Relaxed structures from a DFT study of these cases:
- the reaction [C2H3O2]* + Ru(PhEt)(Et-chd) → [C2H3O2]Ru(PhEt)* + Et-chd (Ru(PhEt)(Et-chd) = (1-ethyl-1,4-cyclohexadiene)(ethylbenzene)ruthenium) at a full inhibitor layer of acetic acid (bound by AcOH + OH* → C2H3O2* + H2O; 0.7 per nm²) on methylated amorphous SiO2 (a model of SiOCH), with 2.8 Si-CH3 and 1.4 OH per nm²
- the reaction O-H* + Ru(PhEt)(Et-chd) → O-Ru(PhEt)(Et-chd·H)* (Ru(PhEt)(Et-chd) = (1-ethyl-1,4-cyclohexadiene)(ethylbenzene)ruthenium) at a full inhibitor layer of acetic acid (bound by AcOH + OH* → C2H3O2* + H2O; 0.7 per nm²) on methylated amorphous SiO2 (a model of SiOCH), with 2.8 Si-CH3 and 1.4 OH per nm²
- (1-ethyl-1,4-cyclohexadiene)(ethylbenzene)ruthenium adsorbed on a full inhibitor layer of acetic acid (bound by AcOH + OH* → C2H3O2* + H2O; 0.7 per nm²) on methylated amorphous SiO2 (a model of SiOCH), with 2.8 Si-CH3 and 1.4 OH per nm²

They can include metastable forms and reference structures, such as a clean host or a free molecule. Learned potentials proposed many of the starting structures, and made any amorphous part.

A slab (C22H44O57RuSi29), relaxed in r2SCAN+rVV10 with the first 34 atoms held:
153
Lattice="12.0481 0 0 -0.1842 12.0409 0 0 0 30" pbc="T T F"
H 6.495 8.504 6
H 1.397 2.37 6.221
H 5.891 4.253 6.189
H 11.44 11.547 6.235
O 0.269 11.591 6.618
O 0.771 2.226 6.933
O 8.161 3.645 7.092
H 10.633 4.226 7.212
Si 6.606 3.958 7.436
Si 6.571 8.685 7.449
Si 0.771 0.764 7.654
O 7.192 10.182 7.744
H 2.94 4.14 7.884
Si 9.444 3.98 8.027
O 5.941 2.668 8.148
O 7.549 7.546 8.092
O 5.076 8.57 8.086
O 2.237 0.405 8.21
O 6.488 5.182 8.481
O 9.145 0.083 8.704
O 11.695 0.874 8.784
O 9.067 5.368 8.81
O 3.884 10.753 8.875
O 9.703 2.679 8.951
Si 7.654 6.183 8.968
Si 7.948 10.878 9.001
Si 3.326 0.06 9.346
Si 10.2 1.178 9.301
Si 4.285 9.267 9.312
O 8.806 9.659 9.647
O 2.968 8.441 9.835
O 6.863 11.426 10.101
O 5.329 9.28 10.562
O 2.308 11.819 10.685
Si 3.013 4.296 9.331
O 3.011 5.891 9.465
O 4.475 1.163 9.66
Si 5.365 2.514 9.668
O 4.382 3.744 9.99
O 1.8 3.596 10.151
O 7.309 6.461 10.517
Si 2.851 7.022 10.577
O 6.54 2.63 10.803
O 10.323 1.09 10.905
Si 9.202 9.483 11.214
O 1.407 6.786 11.284
O 10.674 10.035 11.496
O 11.73 3.258 11.553
O 4.139 7.028 11.576
Si 1.304 3.308 11.669
O 9.022 7.968 11.718
Si 7.087 11.466 11.715
Si 10.469 2.333 11.93
O 9.041 3.153 11.882
Si 4.974 8.396 11.917
Si 7.574 2.413 12.033
Si 7.678 7.091 11.952
Si 2.008 0.288 12.138
O 7.93 0.847 12.06
O 8.172 10.352 12.096
O 1.968 1.923 12.216
O 0.316 11.821 12.315
O 6.415 7.964 12.516
O 1.692 4.569 12.643
Si 1.158 6.113 12.745
O 5.861 11.27 12.748
Si 11.443 10.605 12.797
O 3.991 9.235 12.878
O 8.007 5.964 13.036
O 2.77 11.602 13.226
O 0.26 9.341 13.299
O 10.761 1.811 13.425
O 11.697 6.114 13.352
O 7.055 2.762 13.53
H 9.194 3.895 13.734
O 1.931 7.161 13.732
O 10.403 11.236 13.903
Si 3.356 10.277 13.95
Si 1.139 8.466 14.344
Si 5.954 11.255 14.413
Si 10.271 0.689 14.473
O 9.155 4.273 14.623
Si 8.493 5.771 14.581
H 8.256 10.338 14.609
O 8.734 0.995 14.809
O 6.188 0.741 14.93
Si 7.345 1.871 14.901
Si 11.301 6.463 14.93
H 7.005 9.126 14.858
O 2.269 9.487 14.865
O 9.712 6.797 14.966
O 4.527 10.707 14.957
C 7.283 10.163 15.058
O 1.042 0.297 15.306
H 6.222 5.453 15.432
O 0.069 7.83 15.383
H 11.393 4.146 15.721
C 7.086 6.051 15.726
H 6.783 7.1 15.688
O 11.03 0.941 15.924
C 11.817 5.094 16.049
C 0.314 0.795 16.129
H 0.859 5.015 16.069
H 7.365 10.288 16.139
H 2.672 6.499 16.196
H 4.286 8.373 16.343
C 7.229 2.772 16.494
H 6.316 3.365 16.551
H 8.085 3.411 16.687
H 7.331 5.82 16.763
H 3.994 5.529 16.862
H 0.873 9.848 16.916
C 3.366 6.423 17.034
H 11.482 5.288 17.072
C 4.13 7.72 17.196
H 3.023 11.081 17.208
H 7.174 2.011 17.277
C 0.73 1.313 17.466
H 1.811 1.281 17.558
H 0.357 2.33 17.597
H 5.752 9.736 17.77
H 11.548 7.926 17.872
H 6.925 8.437 17.867
C 1.348 9.879 17.886
H 10.397 10.139 17.905
C 2.555 10.611 18.065
H 0.279 0.694 18.244
H 1.609 6.055 18.418
C 2.625 6.433 18.355
C 4.929 7.877 18.361
C 6.054 8.878 18.38
H 9.365 8.891 18.606
C 10.296 9.445 18.743
Ru 2.898 8.52 18.768
C 11.494 8.494 18.803
H 5.413 5.79 18.93
C 0.739 9.233 18.991
C 4.915 6.699 19.318
C 3.154 10.701 19.338
C 3.42 6.573 19.522
H 4.082 11.248 19.455
H 11.363 7.778 19.619
H 10.211 10.032 19.66
H 7.206 10.174 19.681
C 6.496 9.349 19.761
C 1.395 9.265 20.243
H 5.399 6.961 20.259
H 6.988 8.551 20.32
H 5.638 9.683 20.348
C 2.609 9.989 20.43
H 3.027 6.3 20.496
H 0.971 8.709 21.072
H 3.076 10.03 21.406

A slab (C22H44O57RuSi29), relaxed in r2SCAN+rVV10 with the first 34 atoms held:
153
Lattice="12.0481 0 0 -0.1842 12.0409 0 0 0 30" pbc="T T F"
H 6.495 8.504 6
H 1.397 2.37 6.221
H 5.891 4.253 6.189
H 11.44 11.547 6.236
O 0.269 11.591 6.618
O 0.771 2.226 6.933
O 8.161 3.645 7.092
H 10.633 4.226 7.212
Si 6.606 3.958 7.436
Si 6.571 8.685 7.449
Si 0.771 0.764 7.654
O 7.192 10.182 7.744
H 2.94 4.14 7.884
Si 9.444 3.98 8.027
O 5.941 2.668 8.148
O 7.549 7.546 8.092
O 5.076 8.57 8.086
O 2.237 0.405 8.21
O 6.488 5.182 8.481
O 9.145 0.083 8.704
O 11.695 0.874 8.784
O 9.067 5.368 8.81
O 3.884 10.753 8.875
O 9.703 2.679 8.951
Si 7.654 6.183 8.968
Si 7.948 10.878 9.001
Si 3.326 0.06 9.346
Si 10.2 1.178 9.301
Si 4.285 9.267 9.312
O 8.806 9.659 9.647
O 2.968 8.441 9.835
O 6.863 11.426 10.101
O 5.329 9.28 10.562
O 2.308 11.819 10.685
Si 3.015 4.297 9.332
O 3.008 5.892 9.468
O 4.475 1.163 9.66
Si 5.366 2.514 9.669
O 4.385 3.746 9.99
O 1.804 3.597 10.155
O 7.304 6.462 10.514
Si 2.849 7.023 10.581
O 6.539 2.629 10.807
O 10.321 1.088 10.905
Si 9.2 9.482 11.214
O 1.408 6.79 11.293
O 11.732 3.257 11.55
O 10.674 10.029 11.491
O 4.137 7.03 11.58
Si 1.306 3.31 11.672
O 9.021 7.967 11.716
Si 7.087 11.466 11.715
Si 10.472 2.331 11.928
O 9.043 3.15 11.884
Si 7.679 7.087 11.948
Si 4.973 8.397 11.919
Si 7.576 2.41 12.036
Si 2.003 0.29 12.135
O 7.933 0.845 12.062
O 8.169 10.349 12.098
O 1.972 1.926 12.22
O 0.304 11.837 12.292
O 6.413 7.955 12.517
O 1.685 4.572 12.649
O 5.859 11.274 12.746
Si 1.152 6.117 12.754
Si 11.449 10.612 12.783
O 3.993 9.231 12.89
O 8.02 5.95 13.017
O 2.754 11.59 13.221
O 0.294 9.364 13.275
O 10.769 1.811 13.424
O 11.688 6.125 13.353
O 7.062 2.757 13.537
H 9.217 3.876 13.725
O 1.92 7.163 13.747
O 10.405 11.232 13.891
Si 3.348 10.277 13.958
Si 1.131 8.478 14.343
Si 5.951 11.249 14.412
Si 10.284 0.684 14.468
O 9.18 4.261 14.611
Si 8.504 5.751 14.561
H 7.02 9.108 14.719
H 8.259 10.354 14.698
O 8.751 0.993 14.813
O 6.206 0.731 14.938
Si 7.361 1.863 14.906
Si 11.296 6.48 14.934
O 2.273 9.479 14.886
O 9.701 6.789 14.969
C 7.256 10.123 15.047
O 4.519 10.721 14.955
O 1.028 0.204 15.25
H 6.22 5.413 15.308
O 0.032 7.871 15.367
H 6.765 7.058 15.636
H 11.464 4.166 15.727
C 7.062 6.007 15.668
O 11.057 0.915 15.918
H 3.93 7.277 16.021
C 0.327 0.678 16.109
H 0.898 5.095 16.074
C 11.853 5.131 16.054
H 7.244 10.142 16.139
C 7.257 2.759 16.503
H 6.34 3.343 16.58
H 8.11 3.405 16.686
H 4.487 4.917 16.683
H 7.254 5.748 16.709
C 3.401 6.803 16.84
H 11.518 5.312 17.079
C 3.727 5.469 17.22
H 2.12 8.51 17.165
H 5.039 9.437 17.192
H 7.223 1.994 17.283
C 0.783 1.085 17.472
C 2.351 7.505 17.488
H 1.818 0.79 17.618
H 0.687 2.169 17.567
H 5.658 11.791 17.698
H 6.496 7.602 18.039
H 0.363 9.459 18.109
H 0.142 0.637 18.231
C 4.872 9.828 18.199
H 3.834 10.181 18.218
C 3.068 4.895 18.317
H 6.85 10.705 18.436
C 5.802 11.016 18.455
C 1.699 6.955 18.607
H 3.335 3.9 18.654
C 2.115 5.655 19.044
Ru 3.931 6.899 18.974
H 11.676 7.257 18.983
C 5.952 7.653 18.977
C 0.572 9.181 19.144
C 5.055 8.729 19.206
C 0.587 7.669 19.326
H 1.537 9.611 19.425
H 5.611 11.462 19.434
H 6.935 5.947 19.849
H 11.848 9.632 19.769
H 1.661 5.232 19.933
C 6.417 6.851 20.175
H 0.655 7.422 20.389
C 4.669 8.967 20.654
H 3.851 9.69 20.707
C 5.063 6.5 20.758
H 7.093 7.39 20.863
C 4.174 7.579 20.998
H 4.908 5.54 21.239
H 5.486 9.343 21.296
H 3.325 7.453 21.663

A slab (C6H22O57Si29), relaxed in r2SCAN+rVV10 with the first 34 atoms held:
114
Lattice="12.0481 0 0 -0.1842 12.0409 0 0 0 25" pbc="T T F"
H 6.495 8.504 6
H 1.397 2.37 6.221
H 5.891 4.253 6.189
H 11.44 11.547 6.235
O 0.269 11.591 6.618
O 0.771 2.226 6.933
O 8.161 3.645 7.092
H 10.633 4.226 7.212
Si 6.606 3.958 7.436
Si 6.571 8.685 7.449
Si 0.771 0.764 7.654
O 7.192 10.182 7.744
H 2.94 4.14 7.884
Si 9.444 3.98 8.027
O 5.941 2.668 8.148
O 7.549 7.546 8.092
O 5.076 8.57 8.086
O 2.237 0.405 8.21
O 6.488 5.182 8.481
O 9.145 0.083 8.704
O 11.695 0.874 8.784
O 9.067 5.368 8.81
O 3.884 10.753 8.875
O 9.703 2.679 8.951
Si 7.654 6.183 8.968
Si 7.948 10.878 9.001
Si 3.326 0.06 9.347
Si 10.2 1.178 9.301
Si 4.285 9.267 9.312
O 8.806 9.659 9.647
O 2.968 8.441 9.835
O 6.863 11.426 10.101
O 5.329 9.28 10.562
O 2.308 11.819 10.685
Si 3.013 4.297 9.331
O 3.006 5.892 9.468
O 4.475 1.164 9.66
Si 5.365 2.515 9.667
O 4.384 3.747 9.99
O 1.803 3.595 10.154
O 7.304 6.459 10.516
Si 2.849 7.023 10.579
O 6.539 2.63 10.804
O 10.322 1.09 10.905
Si 9.2 9.48 11.214
O 1.409 6.793 11.294
O 10.675 10.021 11.494
O 11.731 3.261 11.551
O 4.139 7.028 11.577
Si 1.305 3.309 11.671
O 9.016 7.965 11.718
Si 7.088 11.465 11.714
Si 10.471 2.335 11.927
O 9.042 3.153 11.881
Si 7.674 7.088 11.95
Si 4.97 8.398 11.919
Si 7.575 2.412 12.032
Si 2.004 0.286 12.137
O 7.93 0.847 12.061
O 8.173 10.352 12.098
O 1.966 1.922 12.218
O 0.309 11.821 12.291
O 6.411 7.96 12.517
O 1.689 4.572 12.646
O 5.86 11.268 12.744
Si 1.159 6.118 12.754
Si 11.447 10.604 12.787
O 3.987 9.23 12.887
O 8.007 5.958 13.03
O 2.758 11.587 13.223
O 0.275 9.351 13.299
O 10.765 1.815 13.423
O 11.696 6.121 13.356
O 7.06 2.762 13.532
H 9.209 3.885 13.724
O 1.927 7.162 13.749
O 10.41 11.235 13.896
Si 3.349 10.272 13.962
Si 1.136 8.473 14.356
Si 5.949 11.249 14.409
Si 10.281 0.688 14.465
O 9.174 4.267 14.612
Si 8.503 5.759 14.569
H 7.03 9.118 14.736
H 8.263 10.37 14.703
O 8.746 0.995 14.808
O 6.199 0.734 14.928
Si 7.354 1.865 14.898
Si 11.302 6.474 14.934
O 2.269 9.484 14.892
O 9.709 6.793 14.965
O 4.523 10.712 14.956
C 7.261 10.136 15.053
O 1.051 0.422 15.179
H 6.247 5.399 15.438
O 0.058 7.844 15.389
H 11.429 4.154 15.731
C 7.094 6.026 15.717
H 6.772 7.068 15.653
O 11.042 0.911 15.924
C 0.33 0.767 16.081
H 0.879 5.052 16.065
C 11.836 5.112 16.054
H 7.25 10.165 16.145
C 7.244 2.756 16.496
H 6.293 3.28 16.598
H 8.061 3.45 16.659
H 7.356 5.822 16.755
H 11.504 5.304 17.077
H 7.28 1.988 17.274
C 0.776 1.085 17.47
H 1.851 0.956 17.551
H 0.499 2.113 17.708
H 0.259 0.439 18.18

A slab (C22H44O57RuSi29), relaxed in r2SCAN+rVV10 with the first 34 atoms held:
153
Lattice="12.0481 0 0 -0.1842 12.0409 0 0 0 30" pbc="T T F"
H 6.495 8.504 6
H 1.397 2.37 6.221
H 5.891 4.253 6.189
H 11.44 11.547 6.235
O 0.269 11.591 6.618
O 0.771 2.226 6.933
O 8.161 3.645 7.092
H 10.633 4.226 7.212
Si 6.606 3.958 7.436
Si 6.571 8.685 7.449
Si 0.771 0.764 7.654
O 7.192 10.182 7.744
H 2.94 4.14 7.884
Si 9.444 3.98 8.027
O 5.941 2.668 8.148
O 7.549 7.546 8.092
O 5.076 8.57 8.086
O 2.237 0.405 8.21
O 6.488 5.182 8.481
O 9.145 0.083 8.704
O 11.695 0.874 8.784
O 9.067 5.368 8.81
O 3.884 10.753 8.875
O 9.703 2.679 8.951
Si 7.654 6.183 8.968
Si 7.948 10.878 9.001
Si 3.326 0.06 9.346
Si 10.2 1.178 9.301
Si 4.285 9.267 9.312
O 8.806 9.659 9.647
O 2.968 8.441 9.835
O 6.863 11.426 10.101
O 5.329 9.28 10.562
O 2.308 11.819 10.685
Si 3.03 4.285 9.319
O 3.061 5.883 9.433
O 4.475 1.159 9.66
Si 5.364 2.51 9.655
O 4.388 3.738 9.998
O 1.818 3.557 10.113
Si 2.867 7.008 10.54
O 7.345 6.366 10.565
O 6.567 2.642 10.734
O 10.358 1.106 10.905
O 1.404 6.748 11.191
Si 9.161 9.466 11.222
O 11.77 3.286 11.547
O 10.639 9.985 11.541
Si 1.341 3.286 11.639
O 4.123 7.031 11.578
O 9.076 3.206 11.718
O 8.99 7.943 11.675
Si 7.084 11.509 11.718
Si 10.478 2.392 11.893
Si 7.632 2.482 11.934
Si 4.975 8.391 11.915
O 7.935 0.896 12.03
Si 7.695 7.023 12.013
Si 1.953 0.254 12.124
O 8.131 10.352 12.103
O 1.948 1.888 12.215
O 0.265 11.781 12.294
O 6.404 7.926 12.504
O 1.816 4.55 12.573
Si 1.208 6.071 12.649
Si 11.377 10.601 12.836
O 5.845 11.355 12.755
O 4.031 9.238 12.917
O 11.757 5.972 13.246
O 2.664 11.526 13.219
O 8.05 6.083 13.277
O 10.717 1.887 13.41
O 7.112 2.934 13.395
O 0.146 9.348 13.457
O 1.926 7.166 13.626
O 10.314 11.296 13.876
H 9.998 8.319 14.041
Si 3.295 10.243 13.964
H 8.364 8.926 14.134
H 5.319 5.734 14.284
Si 10.175 0.754 14.414
Si 1.082 8.374 14.359
Si 5.809 11.502 14.41
C 9.09 8.306 14.645
O 8.628 1.064 14.704
O 6.012 1.036 14.787
Si 7.298 2.035 14.754
Si 8.56 6.543 14.821
H 5.603 8.139 14.771
Si 11.544 6.039 14.89
O 2.244 9.389 14.883
H 8.103 10.702 14.937
O 4.415 10.854 14.944
O 9.989 5.77 15.157
C 4.864 6.145 15.177
O 0.896 0.287 15.278
H 0.143 3.746 15.415
O 0.085 7.543 15.353
C 7.11 10.642 15.36
C 5.037 7.534 15.463
H 6.862 9.596 15.52
H 1.541 4.825 15.565
H 9.329 8.762 15.607
C 0.47 4.732 15.754
O 10.892 0.953 15.904
H 4.081 4.258 15.872
O 7.577 6.158 15.987
C 0.144 0.675 16.138
C 4.214 5.312 16.077
C 7.394 3.056 16.244
H 8.231 3.752 16.189
H 7.132 11.125 16.34
H 6.501 3.665 16.372
C 4.488 8.107 16.617
H 0.306 4.797 16.833
H 4.558 9.176 16.776
H 7.522 2.413 17.119
Ru 5.929 6.456 17.217
C 3.846 5.87 17.332
H 7.922 9.237 17.341
C 0.518 0.909 17.568
C 3.887 7.281 17.589
H 1.565 0.666 17.721
H 9.14 7.089 17.654
H 1.72 8.975 17.663
H 0.327 1.953 17.824
H 8.838 4.829 17.901
H 3.426 5.222 18.094
H 1.202 7.358 18.122
H 11.933 0.301 18.215
H 6.399 9.549 18.152
C 7.387 9.096 18.28
H 6.545 4.05 18.498
C 7.245 7.617 18.541
C 1.76 8.232 18.463
C 6.847 5.08 18.646
C 8.572 6.879 18.561
C 8.325 5.365 18.698
C 3.211 7.871 18.79
H 3.75 8.767 19.109
H 8.162 10.92 19.166
C 5.95 5.927 19.324
H 1.254 8.641 19.339
H 9.165 7.243 19.411
C 8.127 9.852 19.39
H 9.155 9.503 19.497
H 8.723 4.985 19.648
H 3.243 7.162 19.622
H 5.005 5.535 19.687
C 6.478 7.245 19.805
H 5.666 7.947 20.004
H 7.63 9.731 20.356
H 7.097 7.183 20.718

A slab (C14H32O57RuSi29), relaxed in r2SCAN+rVV10 with the first 34 atoms held:
133
Lattice="12.0481 0 0 -0.1842 12.0409 0 0 0 30" pbc="T T F"
H 6.495 8.504 6
H 1.397 2.37 6.221
H 5.891 4.253 6.189
H 11.44 11.547 6.235
O 0.269 11.591 6.618
O 0.771 2.226 6.933
O 8.161 3.645 7.092
H 10.633 4.226 7.212
Si 6.606 3.958 7.436
Si 6.571 8.685 7.449
Si 0.771 0.764 7.654
O 7.192 10.182 7.744
H 2.94 4.14 7.884
Si 9.444 3.98 8.027
O 5.941 2.668 8.148
O 7.549 7.546 8.092
O 5.076 8.57 8.086
O 2.237 0.405 8.21
O 6.488 5.182 8.481
O 9.145 0.083 8.704
O 11.695 0.874 8.784
O 9.067 5.368 8.81
O 3.884 10.753 8.875
O 9.703 2.679 8.951
Si 7.654 6.183 8.968
Si 7.948 10.878 9.001
Si 3.326 0.06 9.346
Si 10.2 1.178 9.301
Si 4.285 9.267 9.312
O 8.806 9.659 9.647
O 2.968 8.441 9.835
O 6.863 11.426 10.101
O 5.329 9.28 10.562
O 2.308 11.819 10.685
Si 2.983 4.301 9.316
O 2.943 5.884 9.544
O 4.472 1.165 9.659
Si 5.338 2.529 9.658
O 1.758 3.487 9.986
O 4.355 3.757 9.985
O 7.34 6.465 10.538
Si 2.872 7.039 10.649
O 6.504 2.658 10.799
O 10.259 1.064 10.909
Si 9.2 9.508 11.217
O 11.682 3.222 11.378
Si 1.255 3.274 11.513
O 1.568 6.829 11.544
O 10.661 10.093 11.492
O 4.219 7.058 11.584
O 9.03 7.999 11.742
Si 7.086 11.497 11.71
O 9.005 3.195 11.811
Si 10.425 2.367 11.858
Si 4.989 8.449 11.941
Si 7.546 2.465 12.016
Si 7.689 7.117 11.974
Si 2.003 0.326 12.113
O 7.879 0.893 12.091
O 1.964 1.941 12.127
O 8.178 10.392 12.097
O 0.299 11.898 12.29
O 1.657 4.491 12.451
O 6.435 8.014 12.54
O 5.857 11.274 12.737
Si 11.382 10.732 12.783
O 3.992 9.275 12.923
Si 1.409 6.038 13.01
O 8.001 6.024 13.113
O 2.793 11.68 13.206
O 10.722 1.955 13.39
O 0.163 9.513 13.403
O 7.048 2.868 13.513
H 4.808 5.545 13.463
O 11.86 6.174 13.467
H 9.383 3.926 13.749
O 1.942 7.515 13.852
O 10.35 11.395 13.873
Si 3.361 10.372 13.964
Si 5.968 11.317 14.397
Si 10.252 0.844 14.452
H 3.856 3.402 14.466
C 4.453 5.512 14.486
Si 1.072 8.732 14.465
O 9.268 4.3 14.631
Si 8.619 5.802 14.605
H 8.295 10.476 14.647
O 8.726 1.133 14.834
H 4.687 7.643 14.808
H 7.086 9.217 14.836
O 6.18 0.817 14.87
Si 7.316 1.97 14.878
O 9.817 6.86 14.943
C 3.935 4.311 15.049
Si 11.413 6.602 14.978
O 2.213 9.767 14.957
O 4.556 10.76 14.964
O 1.081 0.805 15.101
Ru 2.485 5.899 15.149
C 7.316 10.26 15.065
C 4.414 6.703 15.278
O 0.052 8.02 15.506
O 11.045 1.062 15.896
H 0.961 4.859 15.917
H 6.557 5.405 15.943
H 7.068 7.092 15.925
C 0.342 1.025 16.026
H 11.359 4.398 16.01
C 7.42 6.061 15.965
C -0.059 5.282 16.143
H 7.363 10.377 16.15
C 3.441 4.362 16.378
C 7.158 2.826 16.492
H 6.209 3.353 16.589
H 7.976 3.509 16.697
C 4.059 6.722 16.676
H 2.969 3.477 16.788
H 3.679 8.803 16.845
H 7.935 5.934 16.92
H 6.142 8.592 17.116
H 7.171 2.032 17.244
C 3.589 5.523 17.207
H -0.059 5.588 17.189
C 0.775 1.297 17.432
H 1.847 1.145 17.524
C 4.084 7.999 17.466
H 0.515 2.326 17.692
C 5.473 8.405 17.955
H 0.235 0.647 18.121
H 3.21 5.499 18.223
H 3.41 7.889 18.32
H 5.413 9.326 18.537
H 5.922 7.629 18.578

A slab (C6H22O57Si29), relaxed in r2SCAN+rVV10 with the first 34 atoms held:
114
Lattice="12.0481 0 0 -0.1842 12.0409 0 0 0 25" pbc="T T F"
H 6.495 8.504 6
H 1.397 2.37 6.221
H 5.891 4.253 6.189
H 11.44 11.547 6.235
O 0.269 11.591 6.618
O 0.771 2.226 6.933
O 8.161 3.645 7.092
H 10.633 4.226 7.212
Si 6.606 3.958 7.436
Si 6.571 8.685 7.449
Si 0.771 0.764 7.654
O 7.192 10.182 7.744
H 2.94 4.14 7.884
Si 9.444 3.98 8.027
O 5.941 2.668 8.148
O 7.549 7.546 8.092
O 5.076 8.57 8.086
O 2.237 0.405 8.21
O 6.488 5.182 8.481
O 9.145 0.083 8.704
O 11.695 0.874 8.784
O 9.067 5.368 8.81
O 3.884 10.753 8.875
O 9.703 2.679 8.951
Si 7.654 6.183 8.968
Si 7.948 10.878 9.001
Si 3.326 0.06 9.347
Si 10.2 1.178 9.301
Si 4.285 9.267 9.312
O 8.806 9.659 9.647
O 2.968 8.441 9.835
O 6.863 11.426 10.101
O 5.329 9.28 10.562
O 2.308 11.819 10.685
Si 3.016 4.299 9.331
O 3.009 5.893 9.472
O 4.473 1.164 9.662
Si 5.367 2.514 9.67
O 4.386 3.746 9.99
O 1.804 3.597 10.149
O 7.307 6.462 10.517
Si 2.847 7.025 10.583
O 6.534 2.62 10.815
O 10.327 1.09 10.903
Si 9.202 9.479 11.211
O 1.406 6.797 11.295
O 11.727 3.268 11.539
O 10.682 10.026 11.471
O 4.134 7.034 11.585
Si 1.3 3.319 11.666
O 9.019 7.967 11.72
Si 7.095 11.466 11.714
Si 10.467 2.342 11.919
O 9.038 3.158 11.866
Si 4.966 8.403 11.919
Si 7.58 2.408 12.039
Si 7.673 7.091 11.953
Si 2.007 0.297 12.132
O 7.943 0.843 12.064
O 8.18 10.351 12.097
O 1.963 1.93 12.211
O 0.315 11.833 12.331
O 6.408 7.966 12.515
O 1.688 4.577 12.642
O 5.865 11.27 12.743
Si 1.157 6.122 12.758
Si 11.442 10.599 12.772
O 3.974 9.252 12.868
O 8 5.966 13.04
O 0.274 9.35 13.284
O 2.737 11.619 13.259
O 10.76 1.82 13.408
O 11.698 6.127 13.364
O 7.086 2.746 13.547
H 9.212 3.899 13.739
O 1.931 7.17 13.748
O 10.406 11.232 13.875
Si 3.351 10.283 13.959
Si 1.135 8.477 14.35
Si 5.963 11.239 14.409
Si 10.321 0.694 14.47
O 9.167 4.28 14.625
Si 8.501 5.775 14.581
H 7.064 9.101 14.642
H 8.272 10.371 14.745
O 6.243 0.714 14.939
O 8.79 0.996 14.858
Si 7.387 1.857 14.919
Si 11.302 6.479 14.946
O 2.258 9.505 14.88
O 4.529 10.714 14.948
O 9.71 6.811 14.96
C 7.261 10.1 15.035
H 6.233 5.46 15.447
O 0.053 7.864 15.384
C 7.101 6.053 15.736
H 6.813 7.106 15.704
O 11.286 0.927 15.766
H 11.435 4.169 15.786
H 0.884 5.069 16.075
C 11.841 5.137 16.076
H 7.196 10.055 16.125
H 10.779 10.319 16.389
C 7.252 2.763 16.505
H 6.344 3.364 16.545
H 8.111 3.397 16.707
H 7.361 5.814 16.768
H 9.39 11.257 16.917
C 11.428 0.285 16.968
H 11.532 5.347 17.102
C 10.446 11.064 17.115
H 7.177 2.01 17.293
O 0.106 0.744 17.798
H 10.569 10.671 18.12

A slab (C14H32O57RuSi29), relaxed in r2SCAN+rVV10 with the first 34 atoms held:
133
Lattice="12.0481 0 0 -0.1842 12.0409 0 0 0 30" pbc="T T F"
H 6.495 8.504 6
H 1.397 2.37 6.221
H 5.891 4.253 6.189
H 11.44 11.547 6.235
O 0.269 11.591 6.618
O 0.771 2.226 6.933
O 8.161 3.645 7.092
H 10.633 4.226 7.212
Si 6.606 3.958 7.436
Si 6.571 8.685 7.449
Si 0.771 0.764 7.654
O 7.192 10.182 7.744
H 2.94 4.14 7.884
Si 9.444 3.98 8.027
O 5.941 2.668 8.148
O 7.549 7.546 8.092
O 5.076 8.57 8.086
O 2.237 0.405 8.21
O 6.488 5.182 8.481
O 9.145 0.083 8.704
O 11.695 0.874 8.784
O 9.067 5.368 8.81
O 3.884 10.753 8.875
O 9.703 2.679 8.951
Si 7.654 6.183 8.968
Si 7.948 10.878 9.001
Si 3.326 0.06 9.346
Si 10.2 1.178 9.301
Si 4.285 9.267 9.312
O 8.806 9.659 9.647
O 2.968 8.441 9.835
O 6.863 11.426 10.101
O 5.329 9.28 10.562
O 2.308 11.819 10.685
Si 2.989 4.319 9.315
O 3.003 5.908 9.492
O 4.486 1.154 9.656
Si 5.35 2.52 9.669
O 1.702 3.667 10.048
O 4.332 3.724 9.995
O 7.275 6.468 10.508
Si 2.822 7.04 10.599
O 6.512 2.656 10.824
O 10.3 1.082 10.907
Si 9.213 9.455 11.202
O 1.372 6.846 11.31
O 10.723 9.919 11.432
O 11.668 3.281 11.508
Si 1.24 3.344 11.564
O 4.106 7.045 11.608
O 8.985 7.952 11.723
Si 7.113 11.456 11.708
Si 10.455 2.318 11.94
O 9.025 3.14 11.929
Si 7.632 7.091 11.946
Si 4.946 8.415 11.915
O 7.911 0.852 12.048
O 1.962 1.965 12.01
Si 1.979 0.337 12.132
Si 7.549 2.412 12.052
O 8.233 10.375 12.087
O 0.295 11.821 12.186
O 1.637 4.594 12.546
O 6.383 7.98 12.522
Si 11.495 10.567 12.689
Si 1.121 6.128 12.756
O 3.948 9.3 12.821
O 5.907 11.221 12.756
O 7.926 5.943 13.018
O 0.412 9.382 13.203
O 2.715 11.647 13.308
O 10.833 1.788 13.418
O 11.682 6.095 13.423
O 7.032 2.719 13.565
H 9.243 3.941 13.715
H 3.123 3.461 13.826
O 1.915 7.132 13.769
O 10.429 11.178 13.775
Si 3.373 10.282 13.975
Si 1.171 8.49 14.324
Si 10.345 0.617 14.416
Si 6.035 11.157 14.414
Si 8.468 5.797 14.548
O 9.199 4.333 14.599
O 8.826 1.001 14.734
H 7.135 9.006 14.675
H 8.336 10.286 14.708
C 2.888 2.989 14.767
H 0.791 3.588 14.842
Si 7.429 1.817 14.906
H 4.83 2.13 14.896
Si 11.223 6.584 14.949
O 9.63 6.912 14.864
O 2.345 9.429 14.892
O 4.588 10.662 14.941
O 6.353 0.613 14.986
C 7.334 10.016 15.033
Ru 2.16 0.938 15.133
C 1.594 3.042 15.319
O 0.004 7.966 15.317
C 3.895 2.235 15.416
H 6.254 5.342 15.48
C 7.084 6.003 15.737
H 6.715 7.03 15.7
O 0.713 11.425 15.708
O 11.017 0.53 15.92
H 7.3 10.009 16.125
H 11.135 4.445 16.197
C 11.644 11.524 16.219
C 11.586 5.425 16.331
C 1.379 2.323 16.529
C 7.355 2.71 16.505
H 0.61 5.307 16.488
H 6.416 3.252 16.623
H 8.188 3.394 16.641
H 10.222 10.013 16.642
C 3.726 1.634 16.692
H 7.387 5.796 16.764
H 0.379 2.277 16.945
C 11.062 10.515 17.136
H 4.545 1.102 17.159
C 2.429 1.63 17.231
H 11.169 5.876 17.237
H 7.394 1.949 17.289
H 11.809 9.774 17.405
H 2.538 10.971 17.779
H 10.665 11.003 18.029
H 0.994 0.67 18.457
C 2.071 0.869 18.481
C 2.64 11.599 18.666
H 3.705 11.765 18.834
H 2.226 1.52 19.35
H 2.256 11.053 19.53
